Relaxed crystal structures

Cd2Nb2O7 (Fd-3m), relaxed in HSE06:
{"group": "Fd-3m", "origin": 2, "cell": {"a": 10.374}, "sites": [["Cd", "16c", 0, 0, 0], ["Nb", "16d", 0.5, 0.5, 0.5], ["O", "8a", 0.125, 0.125, 0.125], ["O", "48f", 0.433, 0.125, 0.125]]}

In2Ge2O7 (Fd-3m), relaxed in HSE06:
{"group": "Fd-3m", "origin": 2, "cell": {"a": 9.719}, "sites": [["In", "16c", 0, 0, 0], ["Ge", "16d", 0.5, 0.5, 0.5], ["O", "8a", 0.125, 0.125, 0.125], ["O", "48f", 0.4213, 0.125, 0.125]]}
